Relaxed structures from a DFT study of one added water molecule (whole or as two hydroxyls) in amorphous In-Ga-Zn oxide (In:Ga:Zn = 1:2:1)

They can include metastable forms and reference structures, such as a clean host or a free molecule. Learned potentials proposed many of the starting structures, and made any amorphous part.

A periodic cell (Ga36H2In18O100Zn18), relaxed in r2SCAN:
174
Lattice="12.9293 0 0 0 12.9293 0 0 0 12.9293" pbc="T T T"
O 7.482 6.326 0.109
H 12.73 10.078 0.234
Ga 2.155 10.727 0.323
Ga 4.641 12.435 0.348
In 5.687 5.367 0.447
In 9.464 5.908 0.591
Ga 7.787 11.898 0.564
O 11.495 5.67 0.661
O 4.545 7.399 0.694
In 5.197 9.425 0.71
O 0.998 4.004 0.777
O 0.711 0.635 1.07
O 3.712 4.705 1.075
O 11.534 9.359 1.12
Ga 12.007 1.469 1.322
O 5.02 0.957 1.43
O 9.347 7.967 1.391
O 3.908 10.993 1.437
O 10.285 0.922 1.488
In 2.772 6.691 1.525
O 1.005 7.614 1.675
O 1.349 10.811 2.049
Zn 12.526 6.361 2.058
O 6.107 4.83 2.438
O 7.411 12.312 2.354
O 7.635 2.224 2.474
O 9.169 4.969 2.485
O 6.155 9.011 2.495
Ga 0.91 3.599 2.617
Zn 7.867 8.249 2.582
Ga 10.535 8.935 2.607
Zn 0.513 9.187 2.636
Ga 0.846 12.498 2.551
O 12.351 2.538 2.792
Ga 6.205 0.986 2.931
Zn 9.235 1.206 3.048
Ga 7.669 3.993 2.954
In 4.188 4.242 3.161
O 9.035 9.801 3.233
O 2.464 2.918 3.323
Zn 3.612 11.464 3.301
O 12.225 12.878 3.442
O 0.416 5.172 3.492
O 3.342 6.172 3.549
O 11.174 7.19 3.453
Ga 8.145 11.278 3.726
O 4.956 2.406 3.761
O 2.142 12.841 3.823
Ga 9.737 6.005 3.883
O 11.821 9.669 3.859
O 4.728 12.889 4.026
Ga 3.346 1.392 4.117
O 8.426 7.217 4.179
Ga 5.643 9.379 4.225
O 3.867 9.823 4.306
O 9.445 12.393 4.387
Ga 11.894 1.687 4.498
O 1.015 8.187 4.453
O 10.088 2.021 4.654
In 11.364 11.502 4.746
O 7.032 1.045 4.781
O 7.668 4.139 4.811
O 6.692 10.779 4.753
Ga 12.095 8.035 4.939
In 1.682 6.153 4.958
Zn 4.723 6.58 5.047
Zn 12.026 4.74 5.215
O 6.042 7.896 5.242
O 12.824 3.052 5.388
O 4.796 4.649 5.4
O 10.173 5.067 5.378
In 6.084 2.932 5.459
In 2.415 9.25 5.635
Zn 1.259 12.675 5.707
Ga 7.795 7.555 5.834
In 5.944 12.453 5.807
O 2.533 1.51 5.937
O 0.896 10.735 5.862
O 12.371 0.517 5.974
In 8.812 0.955 5.965
O 12.693 6.436 5.964
O 3.163 7.229 6.193
Ga 8.678 4.416 6.376
O 1.979 4.595 6.449
O 10.993 8.383 6.378
Ga 1.316 2.887 6.502
O 10.935 11.452 6.748
O 5.022 1.664 6.904
O 8.239 8.981 6.929
O 7.76 12.349 6.904
Zn 3.782 4.847 7.005
O 7.989 6.106 7.008
O 4.316 11.927 6.953
O 7.507 2.826 7.095
Ga 3.504 0.602 7.41
Ga 11.381 0.146 7.535
O 9.944 1.29 7.743
In 10.151 9.796 7.691
O 1.757 12.577 7.73
H 1.292 5.751 7.846
In 12.11 7.328 7.846
O 2.643 9.356 7.759
O 5.187 8.555 7.952
In 0.854 10.621 7.977
O 9.51 4.309 8.101
Ga 3.596 7.632 8.104
Zn 4.549 10.442 8.131
Ga 6.196 2.173 8.277
O 0.919 2.553 8.266
Ga 6.958 8.845 8.265
O 4.138 5.882 8.497
O 1.031 6.473 8.46
O 12.157 9.383 8.644
Ga 8.796 6.064 8.739
Ga 7.76 11.948 8.699
O 6.549 10.536 8.834
O 6.586 0.573 9.033
Ga 1.153 0.858 9.033
Ga 9.747 2.702 8.964
O 10.554 6.702 9.098
O 9.468 11.169 9.068
O 12.342 12.902 9.073
O 3.159 1.12 9.25
O 5.204 3.279 9.365
O 7.932 7.765 9.379
Zn 5.484 5.154 9.672
Zn 0.154 3.565 9.837
O 11.345 2.608 9.861
O 1.248 10.477 10.036
O 7.624 5.304 10.088
O 3.09 7.901 10.086
O 4.176 10.899 10.056
Zn 3.432 2.891 10.158
O 8.406 2.435 10.332
In 1.36 6.319 10.549
Ga 2.838 9.723 10.515
Zn 3.748 12.716 10.538
O 1.968 4.198 10.605
Ga 11.837 1.025 10.721
Ga 12.631 9.654 10.745
O 7.753 11.841 10.714
O 0.765 1.252 10.84
O 12.78 7.796 10.829
Zn 6.147 10.576 10.846
O 12.371 5.175 10.885
Ga 11.261 6.712 10.853
In 7.037 0.859 11.008
Ga 9.622 11.383 11
In 7.257 7.262 11.248
O 10.876 9.972 11.232
Ga 7.824 3.941 11.332
O 5.279 6.133 11.312
O 10.368 0.157 11.357
O 5.812 8.784 11.623
O 5.096 0.582 11.679
Ga 4.044 7.461 11.731
O 9.846 7.378 11.823
O 3.205 2.546 12.201
O 6.269 3.575 12.273
O 2.52 6.237 12.271
O 3.135 9.363 12.332
O 2.861 12.315 12.408
Zn 1.827 1.109 12.473
O 9.231 3.95 12.502
O 0.453 10.331 12.457
O 11.736 2.279 12.57
Ga 2.462 4.244 12.574
Zn 12.181 4.18 12.644
In 9.607 1.85 12.663
Ga 10.151 9.09 12.814
O 8.979 10.658 12.783
O 7.872 0.723 12.871
Zn 5.04 2.243 12.893
O 6.096 11.244 12.889

A periodic cell (Ga36H2In18O100Zn18), relaxed in HSE06:
174
Lattice="12.9293 0 0 0 12.9293 0 0 0 12.9293" pbc="T T T"
O 7.486 6.304 0.084
H 12.742 10.071 0.228
Ga 2.165 10.727 0.321
Ga 4.652 12.431 0.348
In 5.688 5.363 0.448
Ga 7.792 11.905 0.543
In 9.461 5.913 0.592
O 11.473 5.643 0.716
O 4.536 7.402 0.7
In 5.201 9.423 0.708
O 1.002 4.014 0.796
O 0.696 0.62 1.074
O 3.713 4.711 1.071
O 11.532 9.362 1.111
Ga 12.011 1.481 1.319
O 5.027 0.952 1.424
O 9.342 7.973 1.388
O 3.92 10.986 1.43
O 10.29 0.948 1.488
In 2.779 6.679 1.529
O 1.022 7.599 1.701
O 1.358 10.812 2.042
Zn 12.53 6.358 2.076
O 7.399 12.312 2.329
O 6.088 4.825 2.433
O 7.62 2.231 2.494
O 9.13 4.999 2.49
O 6.164 9.021 2.487
Ga 0.911 3.601 2.633
Zn 7.881 8.264 2.599
Ga 10.544 8.927 2.593
Zn 0.538 9.184 2.649
Ga 0.835 12.49 2.555
O 12.376 2.513 2.808
Ga 6.192 0.995 2.932
Zn 9.229 1.219 3.043
Ga 7.651 4.001 2.962
In 4.181 4.236 3.162
O 9.062 9.821 3.234
O 2.467 2.919 3.325
Zn 3.607 11.463 3.297
O 0.418 5.167 3.51
O 3.329 6.155 3.548
O 11.169 7.196 3.463
O 12.223 12.856 3.464
Ga 8.119 11.277 3.691
O 4.945 2.405 3.767
O 2.136 12.84 3.818
Ga 9.725 6.016 3.885
O 11.825 9.669 3.854
O 4.72 12.893 4.026
Ga 3.336 1.39 4.125
O 8.437 7.242 4.199
Ga 5.639 9.374 4.214
O 3.869 9.822 4.31
O 9.401 12.399 4.363
Ga 11.897 1.686 4.513
O 1.018 8.184 4.471
O 10.09 1.992 4.664
O 6.683 10.779 4.734
In 11.28 11.489 4.685
O 7.015 1.047 4.791
O 7.649 4.137 4.816
Ga 12.097 8.041 4.942
In 1.674 6.152 4.961
Zn 4.723 6.572 5.037
Zn 12.014 4.752 5.241
O 6.044 7.893 5.225
O 12.807 3.063 5.402
O 4.791 4.645 5.396
O 10.153 5.059 5.365
In 6.072 2.929 5.463
In 2.436 9.229 5.639
Zn 1.248 12.649 5.706
Ga 7.79 7.567 5.845
In 5.943 12.445 5.792
O 2.527 1.51 5.939
O 0.948 10.707 5.892
O 12.401 0.546 5.984
In 8.796 0.95 5.96
O 12.687 6.449 5.973
O 3.166 7.22 6.192
Ga 8.659 4.426 6.377
O 1.965 4.594 6.443
O 11.007 8.402 6.383
Ga 1.305 2.883 6.5
O 10.911 11.484 6.692
O 5.003 1.69 6.916
O 8.257 8.978 6.946
O 7.746 12.353 6.898
Zn 3.762 4.855 6.992
O 7.99 6.117 7.013
O 4.342 11.944 6.966
O 7.484 2.841 7.095
Ga 3.503 0.605 7.409
Ga 11.383 0.162 7.504
O 9.938 1.296 7.724
In 10.177 9.831 7.666
O 1.763 12.569 7.737
In 12.099 7.342 7.849
O 2.681 9.341 7.759
H 1.264 5.751 7.854
O 5.221 8.559 7.942
In 0.902 10.599 7.982
O 9.492 4.308 8.099
Ga 3.639 7.635 8.103
Zn 4.572 10.446 8.137
Ga 6.185 2.178 8.28
O 0.93 2.556 8.269
Ga 6.985 8.85 8.281
O 4.163 5.887 8.477
O 0.983 6.445 8.481
O 12.173 9.398 8.623
Ga 8.79 6.059 8.745
Ga 7.762 11.951 8.692
O 6.565 10.534 8.848
O 6.613 0.588 9.031
Ga 1.15 0.858 9.021
Ga 9.737 2.702 8.956
O 12.331 12.921 9.046
O 10.554 6.693 9.094
O 9.469 11.168 9.053
O 3.154 1.109 9.251
O 5.198 3.27 9.384
O 7.922 7.749 9.399
Zn 5.481 5.145 9.675
O 11.337 2.611 9.85
Zn 0.145 3.574 9.834
O 1.262 10.456 10.034
O 7.619 5.296 10.093
O 3.104 7.894 10.089
O 4.182 10.893 10.058
Zn 3.42 2.877 10.166
O 8.407 2.442 10.334
Ga 2.854 9.711 10.516
Zn 3.761 12.713 10.541
O 1.961 4.203 10.62
In 1.353 6.316 10.558
Ga 11.833 1.02 10.684
Ga 12.64 9.653 10.744
O 7.77 11.847 10.706
O 0.755 1.226 10.829
Ga 11.265 6.72 10.841
O 12.784 7.799 10.809
O 12.37 5.185 10.903
Zn 6.16 10.573 10.855
In 7.054 0.857 11
Ga 9.634 11.39 10.99
In 7.219 7.246 11.245
O 10.888 9.982 11.223
O 10.381 0.161 11.349
Ga 7.823 3.941 11.343
O 5.268 6.133 11.32
O 5.82 8.782 11.64
O 5.117 0.578 11.675
Ga 4.029 7.452 11.745
O 9.882 7.38 11.841
O 3.19 2.542 12.207
O 6.266 3.581 12.283
O 2.512 6.239 12.272
O 3.14 9.361 12.331
O 2.873 12.314 12.413
Zn 1.81 1.091 12.47
O 9.226 3.942 12.51
O 0.465 10.32 12.456
O 11.74 2.292 12.576
Ga 2.455 4.24 12.582
In 9.626 1.854 12.656
Zn 12.179 4.194 12.662
O 7.897 0.726 12.85
Ga 10.159 9.096 12.805
O 8.991 10.667 12.771
Zn 5.033 2.237 12.881
O 6.101 11.241 12.885

A periodic cell (Ga36H2In18O100Zn18), relaxed in r2SCAN:
174
Lattice="12.9293 0 0 0 12.9293 0 0 0 12.9293" pbc="T T T"
Zn 5.037 2.257 0.032
O 11.412 5.979 0.003
O 6.169 11.273 0.127
O 7.397 6.394 0.16
Zn 12.584 7.484 0.442
H 12.547 10.13 0.377
Ga 4.693 12.439 0.438
In 5.622 5.406 0.474
Ga 2.275 10.759 0.539
In 9.376 5.929 0.579
O 4.454 7.438 0.708
Ga 7.858 11.952 0.694
O 0.923 4.032 0.753
In 5.25 9.41 0.769
O 11.542 9.166 0.949
O 0.57 0.497 0.985
O 3.65 4.739 1.106
Ga 11.984 1.534 1.269
O 10.267 0.986 1.408
O 9.349 7.948 1.367
O 5.056 0.969 1.502
O 1.111 7.901 1.546
O 3.974 10.976 1.534
In 2.705 6.677 1.582
O 1.417 10.833 2.213
O 7.511 2.332 2.448
O 6.045 4.913 2.479
O 9.155 4.985 2.459
O 7.751 12.457 2.506
Ga 0.88 3.658 2.622
Zn 7.879 8.244 2.593
O 6.138 8.93 2.552
Ga 10.583 8.864 2.597
Ga 0.781 12.529 2.583
O 12.392 2.479 2.788
Zn 9.092 1.275 2.864
Zn 0.681 9.184 2.902
Ga 6.161 1.085 3.034
Ga 7.608 4.079 2.978
O 9.066 9.815 3.069
In 4.149 4.299 3.239
O 2.463 2.919 3.252
Zn 3.548 11.485 3.387
O 11.089 7.207 3.48
O 12.156 12.789 3.477
O 0.438 5.127 3.59
O 3.313 6.227 3.583
O 4.925 2.457 3.846
O 11.853 9.624 3.818
O 2.107 12.916 3.799
Ga 9.728 6.006 3.887
Ga 8.311 11.24 3.86
Ga 3.305 1.438 4.131
O 4.691 12.924 4.059
O 8.372 7.188 4.186
Ga 5.641 9.39 4.259
O 3.862 9.849 4.379
Ga 11.828 1.576 4.46
O 9.999 1.817 4.505
O 0.995 8.151 4.55
O 6.705 10.812 4.696
O 7.018 1.059 4.812
O 7.649 4.138 4.831
Ga 12.039 7.917 4.945
O 9.588 11.982 4.933
In 1.649 6.104 5.023
In 11.617 11.366 4.968
Zn 12.031 4.677 5.061
Zn 4.682 6.627 5.158
O 10.164 4.981 5.325
O 6.015 7.938 5.329
O 12.681 2.933 5.439
In 6.059 2.978 5.542
O 4.796 4.71 5.477
In 2.403 9.252 5.7
Zn 1.284 12.711 5.746
Ga 7.779 7.549 5.848
O 0.88 10.781 5.763
In 5.895 12.438 5.803
In 8.818 0.844 5.945
O 12.304 0.433 5.986
O 2.493 1.458 5.959
O 12.633 6.346 5.974
O 3.089 7.233 6.233
O 2.047 4.427 6.263
Ga 8.684 4.413 6.384
O 11.009 8.347 6.423
Ga 1.238 2.836 6.475
O 4.975 1.687 6.956
O 8.019 6.104 7.006
O 8.147 8.993 6.951
O 4.28 11.919 6.981
O 7.645 12.372 6.952
Zn 3.678 4.858 7.072
O 11.415 11.242 7.088
O 7.472 2.851 7.156
Ga 3.486 0.591 7.451
Ga 11.384 0.122 7.601
O 9.925 1.246 7.73
In 10.082 9.721 7.712
O 2.465 9.442 7.797
O 1.712 12.539 7.787
In 12.167 7.171 7.868
O 4.956 8.522 8.015
In 0.626 10.645 7.953
O 9.498 4.3 8.114
Ga 3.252 7.584 8.191
Ga 6.756 8.797 8.223
Zn 4.372 10.412 8.179
Ga 6.165 2.174 8.323
O 0.915 2.514 8.264
O 1.208 6.871 8.507
O 4 5.867 8.581
O 12.046 9.2 8.724
Ga 7.653 11.905 8.715
Ga 8.764 6.073 8.761
O 6.434 10.501 8.851
Ga 9.717 2.683 8.952
O 9.401 11.171 9.034
O 12.331 0.016 9.145
O 6.529 0.572 9.094
Ga 1.162 0.84 9.091
O 10.534 6.679 9.175
O 3.149 1.112 9.294
O 7.786 7.74 9.32
O 5.227 3.28 9.461
Zn 0.147 3.597 9.698
Zn 5.406 5.193 9.694
O 11.32 2.62 9.841
O 7.583 5.311 10.105
O 1.035 10.439 10.109
O 4.053 10.916 10.119
Zn 3.441 2.897 10.197
O 3.051 7.988 10.193
O 8.418 2.416 10.397
In 1.378 6.302 10.452
Ga 12.414 9.496 10.542
O 1.995 4.173 10.628
Ga 2.676 9.781 10.598
Zn 3.734 12.737 10.617
Ga 11.842 1.073 10.73
O 12.433 5.17 10.674
O 7.698 11.807 10.723
O 0.777 1.207 10.906
Zn 6.088 10.557 10.852
Ga 11.15 6.617 10.985
Ga 9.576 11.433 10.974
In 7.012 0.835 11.052
Ga 7.76 3.95 11.332
O 5.223 6.166 11.346
In 7.245 7.295 11.255
O 12.665 7.8 11.274
O 10.84 10.056 11.265
O 10.367 0.18 11.354
O 9.584 7.512 11.699
O 5.793 8.828 11.691
O 5.087 0.57 11.76
Ga 3.968 7.474 11.775
O 3.201 2.552 12.28
O 6.244 3.601 12.333
O 2.399 6.255 12.289
O 2.972 9.421 12.405
Zn 1.843 1.134 12.542
O 11.721 2.369 12.533
O 9.2 4.017 12.479
Zn 12.239 4.249 12.51
In 9.591 1.907 12.57
Ga 2.427 4.262 12.581
O 2.874 12.34 12.556
O 0.314 10.648 12.725
H 12.912 11.556 12.656
Ga 9.971 9.098 12.757
O 8.99 10.721 12.815
O 7.885 0.74 12.894

A periodic cell (Ga36H2In18O100Zn18), relaxed in HSE06:
174
Lattice="12.9293 0 0 0 12.9293 0 0 0 12.9293" pbc="T T T"
Zn 5.034 2.254 0.022
O 7.402 6.367 0.143
O 6.185 11.277 0.139
Zn 12.578 7.495 0.432
H 12.564 10.173 0.365
Ga 4.715 12.441 0.442
In 5.624 5.402 0.466
Ga 2.296 10.768 0.541
In 9.372 5.926 0.582
O 4.446 7.451 0.701
Ga 7.878 11.957 0.684
O 0.926 4.045 0.767
In 5.268 9.409 0.769
O 11.535 9.165 0.948
O 0.559 0.474 0.983
O 3.651 4.754 1.097
Ga 11.992 1.537 1.262
O 10.276 1.008 1.396
O 9.344 7.942 1.361
O 5.071 0.968 1.502
O 3.994 10.97 1.527
In 2.716 6.678 1.577
O 1.102 7.858 1.564
O 1.439 10.828 2.216
O 7.5 2.333 2.468
O 6.032 4.9 2.466
O 9.135 5 2.462
O 6.138 8.925 2.55
O 7.794 12.446 2.496
Ga 0.881 3.661 2.633
Zn 7.885 8.236 2.608
Ga 10.585 8.854 2.591
Ga 0.783 12.518 2.586
Zn 9.081 1.26 2.844
O 12.417 2.454 2.79
Zn 0.681 9.173 2.893
Ga 7.597 4.082 2.984
Ga 6.141 1.115 3.051
O 9.072 9.797 3.074
In 4.147 4.304 3.238
O 2.469 2.929 3.252
Zn 3.553 11.487 3.383
O 11.077 7.208 3.493
O 12.163 12.769 3.483
O 0.426 5.111 3.614
O 3.295 6.216 3.575
O 11.854 9.619 3.817
Ga 8.317 11.227 3.846
O 2.107 12.92 3.795
O 4.914 2.466 3.861
Ga 9.72 6.003 3.894
O 4.686 0.007 4.062
Ga 3.295 1.444 4.138
O 8.371 7.185 4.203
Ga 5.639 9.389 4.254
O 3.866 9.858 4.397
Ga 11.827 1.564 4.456
O 9.999 1.776 4.494
O 0.99 8.149 4.557
O 6.702 10.815 4.676
O 7.008 1.061 4.825
O 7.633 4.138 4.833
Ga 12.034 7.917 4.948
O 9.586 11.951 4.936
In 1.635 6.104 5.021
In 11.616 11.356 4.962
Zn 12.021 4.671 5.091
Zn 4.67 6.63 5.152
O 10.146 4.964 5.32
O 6.015 7.936 5.316
O 12.668 2.92 5.449
O 4.786 4.713 5.469
In 6.048 2.986 5.552
In 2.4 9.242 5.696
Zn 1.282 12.702 5.749
O 0.885 10.768 5.777
In 5.899 12.429 5.788
In 8.821 0.809 5.925
Ga 7.77 7.548 5.857
O 12.307 0.425 5.976
O 2.486 1.459 5.959
O 12.625 6.353 5.984
O 3.079 7.23 6.229
O 2.027 4.431 6.26
Ga 8.663 4.417 6.39
O 11.014 8.353 6.428
Ga 1.23 2.836 6.473
O 7.635 12.374 6.946
O 4.955 1.725 6.973
O 8.019 6.109 7.013
O 8.15 8.984 6.962
O 4.305 11.942 6.99
Zn 3.661 4.867 7.059
O 11.409 11.247 7.071
O 7.435 2.897 7.167
Ga 3.491 0.602 7.45
Ga 11.383 0.125 7.582
O 9.919 1.245 7.706
In 10.086 9.735 7.693
O 2.474 9.436 7.784
O 1.716 12.532 7.785
In 12.157 7.178 7.871
In 0.642 10.636 7.948
O 4.968 8.535 8
O 9.488 4.293 8.112
Ga 3.274 7.596 8.189
Ga 6.763 8.802 8.235
Zn 4.379 10.421 8.182
Ga 6.152 2.191 8.332
O 0.922 2.514 8.263
O 1.181 6.878 8.527
O 4.006 5.879 8.564
O 12.047 9.212 8.705
Ga 7.654 11.908 8.709
Ga 8.761 6.066 8.767
Ga 9.711 2.677 8.942
O 6.442 10.503 8.859
O 9.393 11.16 9.024
O 12.331 0.026 9.12
O 6.561 0.596 9.092
Ga 1.163 0.839 9.079
O 10.535 6.667 9.176
O 3.145 1.101 9.295
O 7.765 7.723 9.329
O 5.214 3.286 9.477
Zn 0.136 3.595 9.698
Zn 5.398 5.198 9.696
O 11.315 2.608 9.829
O 7.591 5.307 10.115
O 1.031 10.417 10.1
O 4.049 10.911 10.121
Zn 3.43 2.888 10.204
O 3.062 7.991 10.192
O 8.426 2.421 10.402
In 1.367 6.293 10.451
Ga 12.403 9.49 10.519
O 1.989 4.175 10.639
Ga 2.675 9.777 10.598
Zn 3.752 12.735 10.622
Ga 11.843 1.061 10.704
O 12.432 5.172 10.681
O 7.71 11.812 10.714
O 0.772 1.187 10.894
Zn 6.109 10.553 10.857
In 7.033 0.832 11.048
Ga 11.145 6.618 10.987
Ga 9.585 11.433 10.966
O 10.375 0.18 11.341
Ga 7.764 3.95 11.344
O 5.224 6.176 11.35
In 7.243 7.289 11.259
O 12.654 7.803 11.266
O 10.844 10.056 11.256
O 9.583 7.519 11.696
O 5.828 8.835 11.713
O 5.112 0.567 11.759
Ga 3.951 7.461 11.777
O 3.191 2.551 12.287
O 6.244 3.606 12.337
O 2.396 6.259 12.276
O 2.953 9.424 12.401
Zn 1.836 1.122 12.533
O 11.731 2.375 12.533
O 9.198 4.006 12.493
Zn 12.239 4.258 12.523
In 9.611 1.909 12.557
Ga 2.422 4.263 12.585
O 2.896 12.347 12.568
O 0.316 10.709 12.748
Ga 9.974 9.098 12.751
O 9.001 10.723 12.802
H 0.009 11.627 12.766
O 7.912 0.74 12.877
O 11.395 5.983 12.928
